Relaxed point defects in Ba4TiBi4 (P-43n)

Each is one defect in a periodic cell, named by the atoms that it adds and removes. Nearby atoms may have rearranged, and its site needn't be the most stable one. Unless it was free, the lattice is the bulk crystal's, which may come from another functional.

One interstitial Ti atom (Ba32Bi32Ti9, charge +3, atomic moments summing to 1 μB), relaxed in r2SCAN+rVV10:
73
Lattice="14.4494 0 0 0 14.4494 0 0 0 14.4494" pbc="T T T"
Ti 3.606 7.226 -0.001
Bi 12.944 1.59 1.604
Ba 9.565 2.212 1.56
Bi 2.132 5.614 1.638
Bi 9.3 5.674 1.614
Bi 5.156 8.776 1.607
Bi 12.322 8.84 1.63
Ba 4.888 12.235 1.558
Bi 1.507 12.863 1.606
Bi 5.734 1.552 1.809
Bi 8.717 12.895 1.812
Ba 13.084 5.16 1.976
Ba 1.376 9.29 1.983
Ba 2.09 2.077 2.098
Ba 5.824 5.248 2.089
Ba 8.626 9.201 2.102
Ba 12.361 12.378 2.097
Ti 7.226 0.002 3.546
Ba 12.522 1.406 5.147
Bi 8.851 1.547 5.082
Bi 5.604 12.902 5.08
Ba 1.94 13.046 5.15
Ba 9.338 5.165 5.162
Ba 2.105 5.819 5.247
Ba 12.342 8.632 5.245
Ba 5.104 9.29 5.155
Bi 12.89 5.118 5.571
Bi 5.658 5.628 5.639
Bi 8.785 8.828 5.646
Bi 1.553 9.328 5.566
Bi 1.68 2.107 5.655
Bi 12.77 12.342 5.659
Ba 5.262 2.098 5.846
Ba 9.192 12.357 5.848
Ti 0.003 3.617 7.223
Ti 7.224 7.223 7.224
Ti 0.003 10.833 7.223
Ba 9.182 2.081 8.641
Ba 5.273 12.366 8.637
Bi 12.778 2.098 8.788
Bi 8.78 5.622 8.808
Bi 5.67 8.823 8.808
Bi 1.676 12.343 8.795
Bi 1.548 5.128 8.879
Bi 12.904 9.315 8.874
Ba 12.333 5.809 9.209
Ba 2.119 8.634 9.203
Ba 1.961 1.406 9.303
Ba 5.101 5.146 9.293
Ba 9.35 9.301 9.291
Ba 12.502 13.035 9.309
Bi 5.6 1.551 9.365
Bi 8.863 12.894 9.373
Ti 7.227 -0.001 10.913
Ba 12.351 2.075 12.351
Ba 8.618 5.223 12.353
Ba 5.826 9.218 12.356
Ba 2.106 12.372 12.352
Ba 1.365 5.174 12.47
Ba 13.085 9.274 12.464
Bi 8.748 1.568 12.616
Bi 5.704 12.882 12.615
Bi 12.316 5.611 12.815
Bi 5.145 5.67 12.839
Bi 2.128 8.84 12.819
Bi 9.298 8.777 12.842
Bi 1.515 1.6 12.858
Ba 4.893 2.217 12.85
Ba 9.555 12.228 12.856
Bi 12.934 12.851 12.859
Ti 0.001 0.001 14.448
Ti 10.84 7.223 14.447
Ti 7.231 14.447 14.422

One interstitial Ti atom (Ba32Bi32Ti9, charge +1, atomic moments summing to 2.4 μB), loosely relaxed in r2SCAN+rVV10:
73
Lattice="14.4494 0 0 0 14.4494 0 0 0 14.4494" pbc="T T T"
Ti 0.002 0.004 0
Ti 3.605 7.228 0
Ti 10.844 7.226 -0.001
Bi 12.931 1.594 1.595
Ba 9.512 2.173 1.569
Bi 2.115 5.622 1.634
Bi 9.308 5.666 1.615
Bi 5.152 8.784 1.607
Bi 12.344 8.828 1.627
Ba 4.907 12.276 1.572
Bi 1.506 12.858 1.608
Bi 5.683 1.582 1.853
Bi 8.752 12.841 1.861
Ba 13.072 5.155 1.987
Ba 1.382 9.295 1.984
Ba 2.121 2.079 2.097
Ba 5.827 5.218 2.095
Ba 8.627 9.225 2.094
Ba 12.335 12.372 2.093
Ti 7.22 0.002 3.52
Ba 12.48 1.401 5.146
Bi 8.881 1.559 5.117
Bi 5.585 12.886 5.104
Ba 9.333 5.131 5.168
Ba 2.112 5.819 5.246
Ba 12.334 8.634 5.244
Ba 5.114 9.308 5.164
Ba 1.968 13.056 5.153
Bi 12.891 5.136 5.576
Bi 5.655 5.638 5.641
Bi 8.788 8.824 5.642
Bi 1.559 9.319 5.577
Bi 1.674 2.117 5.654
Bi 12.783 12.338 5.651
Ba 5.287 2.079 5.793
Ba 9.182 12.385 5.799
Ti 0.002 3.624 7.224
Ti 7.225 7.227 7.225
Ti 0.001 10.831 7.227
Ba 5.269 12.373 8.642
Ba 9.176 2.077 8.653
Bi 12.791 2.1 8.792
Bi 8.787 5.637 8.815
Bi 5.662 8.818 8.81
Bi 1.669 12.342 8.8
Bi 1.558 5.137 8.877
Bi 12.896 9.304 8.868
Ba 12.331 5.81 9.207
Ba 2.119 8.633 9.203
Ba 1.971 1.406 9.303
Bi 5.574 1.54 9.325
Ba 5.114 5.132 9.285
Ba 9.342 9.311 9.286
Bi 8.859 12.884 9.338
Ba 12.48 13.046 9.304
Ti 7.234 0.006 10.928
Ba 12.333 2.077 12.351
Ba 8.62 5.213 12.359
Ba 5.831 9.221 12.356
Ba 2.109 12.374 12.358
Ba 1.378 5.157 12.462
Ba 13.07 9.292 12.462
Bi 8.767 1.586 12.587
Bi 5.685 12.849 12.583
Bi 12.334 5.621 12.815
Bi 5.14 5.667 12.838
Bi 2.114 8.834 12.818
Bi 9.311 8.794 12.84
Bi 12.939 12.859 12.85
Bi 1.531 1.595 12.856
Ba 4.957 2.178 12.869
Ba 9.537 12.296 12.873
Ti 7.22 14.413 14.447

Bi in place of one Ba atom (Ba31Bi33Ti8, charge -1, atomic moments summing to 1.5 μB), relaxed in r2SCAN+rVV10:
72
Lattice="14.4494 0 0 0 14.4494 0 0 0 14.4494" pbc="T T T"
Ti 10.87 7.229 0.001
Ti 14.446 14.433 0.005
Ba 9.344 1.948 1.384
Ba 5.102 12.406 1.393
Bi 9.335 5.551 1.541
Bi 5.029 8.744 1.525
Bi 12.862 1.612 1.581
Bi 12.344 8.848 1.644
Bi 1.592 12.865 1.582
Bi 2.105 5.653 1.776
Ba 1.4 9.353 1.937
Ba 13.024 5.139 1.951
Bi 5.631 1.622 2.06
Ba 2.038 2.08 2.068
Ba 5.843 5.242 2.06
Ba 8.575 9.152 2.061
Ba 12.342 12.391 2.092
Bi 8.763 12.764 2.076
Ti 7.206 14.44 3.582
Ba 12.464 1.414 5.091
Bi 8.85 1.557 5.108
Ba 9.325 5.118 5.102
Ba 5.097 9.305 5.085
Bi 5.57 12.866 5.114
Ba 1.963 13.045 5.113
Ba 12.33 8.643 5.226
Ba 2.086 5.815 5.325
Bi 1.633 2.08 5.638
Bi 12.866 5.139 5.559
Bi 5.644 5.635 5.632
Bi 8.771 8.801 5.621
Bi 1.549 9.322 5.57
Bi 12.792 12.359 5.655
Ba 5.235 2.095 5.795
Ba 9.19 12.342 5.798
Ti 14.437 3.609 7.203
Ti 7.214 7.215 7.219
Ti 14.446 10.849 7.225
Ba 9.191 2.103 8.614
Ba 5.23 12.341 8.621
Bi 12.779 2.089 8.785
Bi 8.808 5.649 8.792
Bi 5.629 8.792 8.789
Bi 1.634 12.378 8.793
Bi 1.533 5.098 8.873
Bi 12.872 9.321 8.854
Ba 12.401 5.819 9.213
Ba 2.07 8.586 9.227
Bi 5.569 1.565 9.296
Ba 5.067 5.131 9.349
Ba 9.322 9.316 9.307
Bi 8.855 12.87 9.297
Ba 12.454 13.059 9.317
Ba 1.955 1.469 9.352
Ti 7.226 0.006 10.816
Bi 8.835 1.638 12.314
Ba 8.704 5.257 12.343
Ba 2.087 12.419 12.347
Ba 12.459 2.201 12.375
Ba 5.82 9.197 12.354
Bi 5.655 12.823 12.352
Ba 13.057 9.376 12.462
Bi 12.515 5.755 12.791
Bi 2.099 8.894 12.764
Bi 9.331 8.855 12.848
Bi 12.858 12.909 12.834
Bi 1.572 1.711 12.924
Bi 5.24 5.582 12.866
Ba 5.121 2.02 13.013
Ba 9.336 12.457 13.026
Bi 1.316 4.967 13.355
Ti 3.483 7.105 14.25

Bi in place of one Ba atom (Ba31Bi33Ti8, charge -3), loosely relaxed in r2SCAN+rVV10:
72
Lattice="14.4494 0 0 0 14.4494 0 0 0 14.4494" pbc="T T T"
Ti 10.841 7.226 0.002
Ti 0.355 0.355 0.235
Ba 9.384 2.008 1.413
Bi 1.492 12.428 1.397
Bi 5.151 8.91 1.534
Ba 5.131 12.59 1.473
Bi 12.823 1.591 1.596
Bi 2.169 5.6 1.592
Bi 9.324 5.608 1.59
Bi 12.367 8.78 1.64
Bi 2.628 0.687 1.966
Ba 13.158 5.04 1.962
Ba 1.425 9.126 1.995
Ba 12.386 12.395 2.001
Ba 5.791 5.283 2.091
Ba 8.631 9.233 2.095
Bi 8.866 12.795 2.113
Bi 5.924 1.756 2.171
Ti 7.343 0.016 3.648
Ba 1.906 13.153 4.925
Ba 12.496 1.452 5.119
Ba 9.304 5.116 5.127
Ba 5.101 9.369 5.1
Bi 5.58 12.903 5.135
Bi 8.943 1.572 5.224
Ba 2.067 5.759 5.197
Ba 12.336 8.661 5.227
Bi 12.833 5.2 5.553
Bi 1.555 9.324 5.568
Bi 12.792 12.388 5.625
Ba 5.149 2.069 5.705
Bi 1.574 2.175 5.694
Bi 5.625 5.652 5.657
Bi 8.787 8.819 5.653
Ba 9.208 12.369 5.861
Ti 14.397 3.669 7.25
Ti 7.207 7.236 7.224
Ti 0.001 10.885 7.185
Ba 5.247 12.39 8.611
Ba 9.17 2.115 8.668
Bi 1.662 12.402 8.714
Bi 12.75 2.138 8.809
Bi 8.771 5.676 8.828
Bi 5.641 8.828 8.795
Bi 1.533 5.222 8.865
Bi 12.87 9.364 8.854
Ba 1.973 1.451 9.2
Ba 12.32 5.848 9.196
Ba 2.089 8.677 9.184
Bi 5.552 1.59 9.292
Ba 5.079 5.116 9.328
Ba 9.313 9.36 9.34
Bi 8.851 12.919 9.375
Ba 12.502 13.08 9.398
Ti 7.143 0.048 10.878
Ba 2.007 12.436 12.3
Bi 8.672 1.69 12.405
Ba 12.293 2.01 12.388
Ba 8.591 5.256 12.373
Ba 5.805 9.236 12.356
Bi 5.604 12.818 12.376
Ba 1.372 5.16 12.459
Ba 13.042 9.396 12.494
Bi 1.387 1.682 12.554
Bi 12.319 5.648 12.79
Bi 2.097 8.812 12.773
Bi 5.122 5.555 12.855
Bi 9.316 8.897 12.887
Bi 12.948 12.942 12.951
Ba 9.381 12.525 13.053
Ba 4.811 1.916 13.29
Ti 3.62 7.23 14.423

Bi in place of one Ba atom (Ba31Bi33Ti8, charge -5), relaxed in r2SCAN+rVV10:
72
Lattice="14.4494 0 0 0 14.4494 0 0 0 14.4494" pbc="T T T"
Ti 10.824 7.102 0.002
Ti 1.115 1.157 1.148
Ba 9.458 1.962 1.38
Ba 5.157 12.541 1.375
Bi 5.239 8.97 1.506
Bi 1.645 12.922 1.532
Bi 12.863 1.488 1.615
Bi 9.232 5.536 1.579
Bi 2.029 6.051 1.572
Bi 12.396 8.694 1.568
Ba 12.545 12.433 1.702
Bi 5.997 1.575 2.007
Ba 13.209 4.937 1.978
Ba 5.559 5.144 2.024
Ba 1.407 9.495 1.967
Ba 8.69 9.166 2.068
Bi 8.95 12.728 2.063
Bi 2.588 2.778 2.738
Ti 7.406 14.397 3.586
Ba 5.104 9.293 5.045
Ba 1.989 13.168 4.984
Ba 12.559 1.385 5.135
Ba 9.306 5.058 5.09
Ba 2.022 5.595 5.149
Ba 12.373 8.547 5.148
Bi 5.605 12.833 5.068
Bi 8.97 1.517 5.186
Bi 12.825 12.268 5.456
Ba 5.134 2.033 5.563
Bi 12.841 5.07 5.592
Bi 5.624 5.621 5.619
Bi 8.815 8.745 5.624
Bi 1.598 9.241 5.551
Ba 9.228 12.288 5.764
Bi 1.589 2.019 6.021
Ti 14.447 10.81 7.117
Ti 7.199 7.193 7.19
Ti 14.391 3.592 7.418
Ba 5.144 12.366 8.549
Ba 9.165 2.063 8.649
Bi 5.633 8.813 8.732
Bi 12.857 9.25 8.74
Bi 1.558 12.378 8.728
Bi 8.738 5.622 8.808
Bi 12.72 2.051 8.936
Bi 1.508 5.21 8.974
Bi 5.541 1.587 9.21
Ba 12.279 5.758 9.215
Ba 2.077 8.675 9.181
Ba 12.382 12.968 9.206
Ba 5.046 5.098 9.291
Ba 9.318 9.302 9.305
Bi 8.733 12.844 9.261
Ba 1.956 1.399 9.483
Ti 7.106 0.002 10.798
Ba 5.791 9.235 12.275
Bi 5.447 12.838 12.264
Bi 8.709 1.579 12.351
Ba 8.557 5.162 12.357
Ba 12.987 9.211 12.382
Ba 12.445 1.71 12.522
Ba 1.391 5.179 12.545
Ba 1.701 12.556 12.464
Bi 12.605 12.611 12.606
Bi 2.082 8.975 12.738
Bi 12.28 5.455 12.821
Bi 5.083 5.604 12.824
Bi 9.285 8.745 12.848
Bi 1.509 1.669 12.905
Ba 9.204 12.393 12.971
Ba 4.965 1.996 13.161
Ti 3.622 7.425 14.382

Bi in place of one Ba atom (Ba31Bi33Ti8, charge -2, atomic moments summing to 0.8 μB), relaxed in r2SCAN+rVV10:
72
Lattice="14.4494 0 0 0 14.4494 0 0 0 14.4494" pbc="T T T"
Ti 10.846 7.22 0.005
Ti 0.31 0.36 0.201
Ba 9.306 1.978 1.427
Bi 1.607 12.625 1.446
Bi 5.17 8.88 1.547
Ba 5.179 12.514 1.458
Bi 12.791 1.582 1.593
Bi 2.159 5.641 1.603
Bi 9.313 5.589 1.574
Bi 12.376 8.777 1.643
Ba 13.155 5.046 1.96
Ba 1.424 9.207 1.994
Ba 12.402 12.385 2.019
Bi 5.69 1.614 2.092
Ba 5.769 5.238 2.089
Ba 8.644 9.211 2.108
Bi 8.874 12.782 2.097
Bi 2.436 0.967 2.236
Ti 7.309 14.431 3.618
Ba 1.941 13.098 5.028
Ba 12.471 1.442 5.125
Ba 9.315 5.144 5.122
Ba 5.1 9.349 5.11
Bi 5.565 12.878 5.12
Bi 8.879 1.613 5.158
Ba 2.073 5.761 5.197
Ba 12.331 8.651 5.234
Bi 12.837 5.178 5.55
Bi 1.543 9.306 5.576
Bi 12.781 12.377 5.635
Bi 1.564 2.15 5.676
Ba 5.149 2.051 5.714
Bi 5.632 5.643 5.65
Bi 8.784 8.824 5.659
Ba 9.183 12.369 5.843
Ti 14.388 3.661 7.246
Ti 7.21 7.232 7.223
Ti 14.44 10.87 7.198
Ba 9.17 2.118 8.641
Ba 5.259 12.378 8.602
Bi 1.663 12.389 8.724
Bi 12.755 2.118 8.808
Bi 8.781 5.674 8.822
Bi 5.641 8.822 8.791
Bi 1.538 5.195 8.861
Bi 12.873 9.355 8.867
Ba 1.981 1.445 9.2
Ba 12.326 5.841 9.198
Ba 2.093 8.664 9.189
Bi 5.571 1.583 9.289
Ba 5.091 5.122 9.314
Ba 9.316 9.352 9.336
Bi 8.878 12.915 9.362
Ba 12.508 13.063 9.393
Ti 7.181 0.035 10.862
Ba 5.819 9.237 12.341
Ba 2.033 12.431 12.273
Bi 8.713 1.685 12.388
Ba 12.309 2.037 12.378
Ba 8.604 5.262 12.361
Bi 5.622 12.83 12.373
Ba 1.385 5.174 12.464
Ba 13.042 9.386 12.489
Bi 1.46 1.671 12.596
Bi 5.128 5.585 12.849
Bi 12.332 5.647 12.794
Bi 2.106 8.85 12.787
Bi 9.329 8.895 12.89
Ba 9.384 12.521 13.045
Bi 12.98 12.941 12.975
Ba 4.912 1.975 13.148
Ti 3.621 7.246 14.426

Bi in place of one Ba atom (Ba31Bi33Ti8, charge -4, atomic moments summing to 0.8 μB), relaxed in r2SCAN+rVV10:
72
Lattice="14.4494 0 0 0 14.4494 0 0 0 14.4494" pbc="T T T"
Ti 10.834 7.11 0
Ti 1.052 1.154 1.17
Ba 9.419 1.97 1.378
Ba 5.165 12.539 1.362
Bi 2.038 6.001 1.539
Bi 5.238 8.959 1.501
Bi 12.815 1.47 1.594
Bi 9.245 5.546 1.583
Bi 12.412 8.696 1.565
Bi 1.642 12.951 1.574
Ba 12.527 12.413 1.711
Ba 1.427 9.468 1.945
Bi 5.933 1.58 2.01
Ba 13.208 4.929 1.989
Ba 5.607 5.163 2.043
Ba 8.699 9.169 2.066
Bi 8.933 12.742 2.066
Bi 2.314 2.949 2.887
Ti 7.374 14.405 3.577
Ba 5.122 9.288 5.047
Ba 1.993 13.095 5.036
Ba 12.544 1.371 5.124
Ba 9.316 5.057 5.091
Ba 12.375 8.54 5.143
Bi 5.607 12.828 5.062
Bi 8.946 1.514 5.182
Ba 2.013 5.646 5.197
Bi 1.605 9.257 5.542
Bi 12.826 12.262 5.465
Ba 5.156 2.051 5.594
Bi 12.856 5.049 5.583
Bi 5.626 5.622 5.615
Bi 8.819 8.743 5.623
Ba 9.224 12.287 5.761
Bi 1.592 1.978 5.93
Ti 14.443 10.804 7.126
Ti 7.206 7.196 7.189
Ti 14.401 3.587 7.386
Ba 5.146 12.361 8.549
Ba 9.181 2.065 8.649
Bi 5.636 8.811 8.726
Bi 12.864 9.236 8.739
Bi 1.555 12.374 8.746
Bi 8.744 5.622 8.804
Bi 12.753 2.041 8.928
Bi 1.525 5.192 8.953
Bi 5.545 1.586 9.213
Ba 12.285 5.751 9.209
Ba 2.083 8.674 9.172
Ba 12.38 12.964 9.213
Ba 5.065 5.103 9.282
Ba 9.322 9.299 9.306
Bi 8.74 12.84 9.256
Ba 1.95 1.415 9.472
Ti 7.122 14.443 10.79
Bi 8.726 1.576 12.341
Ba 5.805 9.241 12.263
Bi 5.456 12.841 12.26
Ba 8.573 5.164 12.355
Ba 12.985 9.211 12.38
Ba 12.449 1.717 12.504
Ba 1.375 5.194 12.512
Ba 1.716 12.553 12.477
Bi 12.629 12.62 12.614
Bi 2.088 8.964 12.738
Bi 12.284 5.455 12.821
Bi 5.089 5.596 12.815
Bi 9.292 8.751 12.854
Bi 1.538 1.689 12.966
Ba 9.219 12.394 12.969
Ba 5.028 1.993 13.116
Ti 3.651 7.406 14.356

Ba in place of one Bi atom (Ba33Bi31Ti8, charge +1), relaxed in r2SCAN+rVV10:
72
Lattice="14.4494 0 0 0 14.4494 0 0 0 14.4494" pbc="T T T"
Ti 3.606 7.227 0.087
Ba 5.141 12.459 1.321
Ba 9.363 1.969 1.36
Bi 1.628 12.92 1.54
Bi 12.929 1.591 1.566
Bi 9.277 5.591 1.589
Bi 1.983 5.706 1.628
Bi 12.35 8.801 1.603
Bi 5.098 8.866 1.653
Ba 1.385 9.405 1.881
Bi 8.87 12.753 1.945
Ba 12.959 5.112 1.957
Ba 12.38 12.376 2.044
Bi 5.716 1.577 2.058
Ba 2.178 2.173 2.092
Ba 8.601 9.207 2.066
Ba 5.796 5.197 2.442
Ti 7.322 14.337 3.488
Bi 8.912 1.537 5.04
Bi 5.67 12.599 4.968
Ba 12.572 1.485 5.103
Ba 1.76 5.998 5.054
Ba 1.987 13.101 5.058
Ba 9.297 5.139 5.154
Ba 12.272 8.683 5.197
Ba 5.069 9.204 5.155
Bi 1.516 9.429 5.494
Ba 5.356 1.446 5.648
Bi 12.808 5.166 5.615
Bi 8.718 8.733 5.585
Bi 12.805 12.438 5.606
Bi 1.86 2.292 5.654
Ba 9.239 12.293 5.746
Ba 4.712 4.464 7.002
Ti 0.089 3.684 7.238
Ti 14.409 10.905 7.176
Ti 7.187 7.348 7.342
Ba 9.282 2.081 8.54
Ba 5.251 12.374 8.551
Bi 1.642 12.422 8.72
Bi 12.922 2.146 8.788
Bi 1.714 5.21 8.849
Bi 8.556 5.52 8.784
Bi 5.532 8.866 8.849
Bi 12.836 9.358 8.815
Ba 2.021 8.726 9.124
Ba 12.255 5.843 9.166
Bi 8.85 12.914 9.218
Ba 2.053 1.437 9.339
Bi 5.634 1.834 9.258
Ba 9.282 9.335 9.29
Ba 12.474 13.089 9.305
Ba 5.107 5.584 10.155
Ti 7.222 0.081 10.724
Bi 5.66 12.851 12.229
Bi 8.847 1.617 12.281
Ba 12.395 2.102 12.334
Ba 2.102 12.347 12.292
Ba 8.706 5.19 12.381
Ba 13.061 9.327 12.437
Ba 1.371 5.121 12.515
Ba 5.837 9.266 12.452
Bi 2.189 8.716 12.705
Bi 12.347 5.665 12.778
Bi 9.33 8.852 12.829
Bi 12.91 12.889 12.84
Bi 1.632 1.599 12.854
Ba 9.349 12.482 12.926
Ba 5.168 1.92 13.057
Bi 5.316 5.469 13.415
Ti 0.045 0.029 14.421
Ti 10.812 7.226 14.445

Ba in place of one Bi atom (Ba33Bi31Ti8, charge +3, atomic moments summing to 1.1 μB), loosely relaxed in r2SCAN+rVV10:
72
Lattice="14.4494 0 0 0 14.4494 0 0 0 14.4494" pbc="T T T"
Ti 14.43 0.012 0.02
Ti 3.57 7.187 0.004
Ti 10.812 7.229 0.02
Bi 1.898 5.421 1.127
Ba 9.308 1.905 1.416
Ba 5.112 12.38 1.459
Bi 12.859 1.539 1.636
Bi 9.311 5.541 1.597
Bi 1.563 12.893 1.63
Bi 5.003 8.716 1.744
Bi 12.32 8.768 1.687
Ba 12.931 5.06 1.885
Ba 1.345 9.399 2.019
Bi 5.658 1.574 2.128
Ba 2.121 2.01 2.086
Ba 5.849 5.16 2.077
Ba 8.554 9.143 2.149
Ba 12.311 12.346 2.095
Bi 8.765 12.733 2.135
Ti 7.236 14.401 3.646
Ba 2.042 5.845 4.327
Ba 12.5 1.4 5.139
Bi 8.936 1.539 5.135
Ba 9.335 5.107 5.149
Ba 5.071 9.349 5.193
Bi 5.586 12.856 5.178
Ba 2.015 13.15 5.17
Ba 12.236 8.715 5.253
Bi 12.987 5.336 5.533
Bi 5.436 5.612 5.708
Bi 8.658 8.766 5.736
Bi 1.543 9.131 5.704
Bi 12.857 12.339 5.651
Ba 5.391 2.067 5.846
Bi 1.891 2.4 5.75
Ba 9.211 12.323 5.847
Ti 14.317 3.593 7.05
Ti 14.445 10.81 7.238
Ti 7.108 7.14 7.264
Ba 2.517 6.156 7.665
Ba 5.301 12.215 8.647
Ba 9.241 2 8.655
Bi 8.828 5.591 8.788
Bi 1.631 12.469 8.766
Bi 12.89 2.218 8.902
Bi 5.392 8.512 8.88
Bi 12.884 9.32 8.916
Ba 12.255 5.834 9.199
Ba 1.974 1.404 9.349
Bi 5.529 1.375 9.296
Ba 9.268 9.264 9.38
Bi 8.885 12.812 9.354
Ba 12.481 13.065 9.373
Ba 5.548 4.828 9.623
Ba 2.043 9.161 9.6
Ti 7.214 14.372 10.875
Ba 1.405 5.167 12.165
Bi 8.731 1.654 12.338
Ba 12.312 2.132 12.428
Ba 8.682 5.242 12.431
Ba 5.797 9.139 12.447
Ba 2.109 12.466 12.432
Bi 5.657 12.723 12.393
Ba 12.991 9.366 12.552
Bi 12.365 5.715 12.774
Bi 1.516 1.643 12.878
Bi 5.146 5.551 12.946
Bi 9.279 8.872 12.93
Bi 12.854 12.901 12.894
Bi 2.058 8.882 12.97
Ba 5.084 1.895 13.096
Ba 9.316 12.461 13.084

Ba in place of one Bi atom (Ba33Bi31Ti8, charge +5), relaxed in r2SCAN+rVV10:
72
Lattice="14.4494 0 0 0 14.4494 0 0 0 14.4494" pbc="T T T"
Ti 3.647 7.253 0.098
Ba 9.393 1.996 1.325
Ba 5.141 12.536 1.297
Bi 12.951 1.645 1.556
Bi 9.325 5.629 1.596
Bi 12.342 8.84 1.571
Bi 5.14 8.96 1.567
Bi 1.637 12.957 1.553
Bi 2.109 5.739 1.742
Ba 13.014 5.157 1.933
Ba 1.392 9.443 1.858
Bi 8.854 12.824 1.92
Ba 8.629 9.261 2.007
Ba 12.382 12.409 2.021
Ba 2.163 2.186 2.12
Bi 5.719 1.708 2.203
Ba 5.885 5.313 2.405
Ti 7.339 14.37 3.496
Bi 5.703 12.578 4.947
Ba 5.03 9.272 5.032
Bi 8.959 1.486 5.06
Ba 12.608 1.459 5.09
Ba 9.428 5.049 5.122
Ba 1.654 6.11 5.131
Ba 1.972 13.112 5.072
Ba 12.286 8.697 5.161
Bi 8.672 8.632 5.53
Bi 1.517 9.493 5.484
Bi 12.854 5.131 5.613
Bi 12.798 12.429 5.585
Bi 1.977 2.326 5.728
Ba 9.259 12.262 5.734
Ba 5.423 1.297 5.838
Ba 4.55 4.472 7.064
Ti 0.113 3.667 7.25
Ti 7.178 7.233 7.223
Ti 14.375 10.909 7.178
Ba 9.325 2.033 8.557
Ba 5.199 12.24 8.567
Bi 8.463 5.457 8.722
Bi 5.423 8.646 8.661
Bi 1.609 12.401 8.728
Bi 12.943 2.134 8.762
Bi 12.764 9.345 8.776
Bi 1.67 5.196 8.913
Ba 1.931 8.716 9.143
Ba 12.253 5.832 9.188
Bi 8.761 12.898 9.182
Bi 5.61 1.93 9.319
Ba 9.245 9.33 9.267
Ba 12.433 13.072 9.3
Ba 2.036 1.387 9.429
Ba 5.05 5.501 10.271
Ti 7.17 0.083 10.705
Bi 8.834 1.596 12.245
Bi 5.62 12.855 12.198
Ba 12.403 2.091 12.318
Ba 2.078 12.333 12.308
Ba 8.739 5.168 12.38
Ba 5.83 9.275 12.384
Ba 13.061 9.336 12.403
Ba 1.368 5.123 12.606
Bi 2.213 8.686 12.702
Bi 12.343 5.654 12.771
Bi 9.327 8.844 12.79
Bi 12.913 12.905 12.84
Bi 1.682 1.614 12.92
Ba 9.342 12.479 12.889
Ba 5.207 1.913 13.143
Bi 5.394 5.49 13.48
Ti 0.052 0.047 14.427
Ti 10.83 7.246 14.415

Ba in place of one Bi atom (Ba33Bi31Ti8, charge -1, atomic moments summing to 1.2 μB), relaxed in r2SCAN+rVV10:
72
Lattice="14.4494 0 0 0 14.4494 0 0 0 14.4494" pbc="T T T"
Ti 3.604 7.296 0.074
Ba 9.337 2.045 1.395
Ba 5.162 12.513 1.407
Bi 12.912 1.639 1.532
Bi 1.61 12.977 1.543
Bi 9.296 5.656 1.567
Bi 12.385 8.878 1.578
Bi 5.185 8.954 1.615
Bi 2.092 5.718 1.836
Ba 13.021 5.198 1.965
Ba 1.428 9.365 1.966
Bi 5.685 1.698 2.102
Ba 8.642 9.28 2.089
Ba 12.405 12.42 2.056
Bi 8.847 12.877 2.077
Ba 2.101 2.141 2.171
Ba 5.793 5.325 2.151
Ti 7.25 0.039 3.605
Ba 12.512 1.427 5.098
Bi 8.913 1.593 5.129
Ba 9.278 5.159 5.1
Ba 5.084 9.311 5.136
Bi 5.625 12.882 5.117
Ba 2.006 12.975 5.088
Ba 12.29 8.658 5.17
Ba 2.008 5.736 5.346
Bi 12.766 5.203 5.489
Bi 1.539 9.227 5.548
Bi 8.768 8.865 5.626
Bi 1.82 2.037 5.741
Bi 5.59 5.668 5.737
Bi 12.875 12.382 5.657
Ba 5.322 2.115 5.842
Ba 9.237 12.386 5.806
Ti 14.27 3.504 7.065
Ti 7.252 7.261 7.216
Ti 14.434 10.713 7.195
Ba 9.247 2.129 8.635
Ba 5.321 12.292 8.62
Bi 8.889 5.697 8.784
Bi 5.665 8.797 8.836
Bi 12.827 9.245 8.809
Bi 12.825 2.02 8.943
Bi 1.758 11.883 8.867
Ba 1.753 0.688 9.086
Ba 12.37 5.754 9.12
Ba 2.099 8.374 9.233
Bi 5.372 1.59 9.329
Ba 9.319 9.348 9.33
Ba 12.441 12.941 9.307
Bi 8.852 12.96 9.313
Ba 1.899 4.013 9.39
Ba 5.468 5.185 9.42
Ti 7.147 0.087 10.811
Bi 8.715 1.724 12.337
Bi 5.659 12.847 12.342
Ba 12.314 2.176 12.374
Ba 8.607 5.331 12.373
Ba 5.797 9.21 12.39
Ba 13.056 9.343 12.396
Ba 2.127 12.323 12.399
Bi 1.545 1.67 12.656
Bi 12.294 5.716 12.764
Bi 2.068 8.843 12.826
Bi 12.889 12.925 12.849
Ba 1.382 5.286 12.92
Bi 5.03 5.592 12.863
Bi 9.304 8.952 12.868
Ba 5.047 2 13.04
Ba 9.321 12.555 13.014
Ti 0.047 0.102 14.356
Ti 10.82 7.299 14.437
